Relaxed crystal structures

Mg2Ge3O8 (C2/m), relaxed in r2SCAN:
{"group": "C2/m", "cell": {"a": 9.57, "b": 5.711, "c": 5.197, "beta": 110.31}, "sites": [["Ge", "2a", 0, 0, 0], ["Mg", "4h", 0, 0.2629, 0.5], ["Ge", "4i", 0.3204, 0, 0.8916], ["O", "4i", 0.118, 0, 0.7606], ["O", "4i", 0.3784, 0, 0.2425], ["O", "8j", 0.1185, 0.2399, 0.2311]]}

Mg2ZnTe3 (Cmc21), relaxed in r2SCAN:
{"group": "Cmc2_1", "cell": {"a": 13.484, "b": 7.779, "c": 7.33}, "sites": [["Mg", "8b", 0.1649, 0.3319, 0], ["Zn", "4a", 0, 0.1614, 0.5006], ["Te", "8b", 0.1602, 0.3263, 0.3817], ["Te", "4a", 0, 0.1545, 0.8642]]}
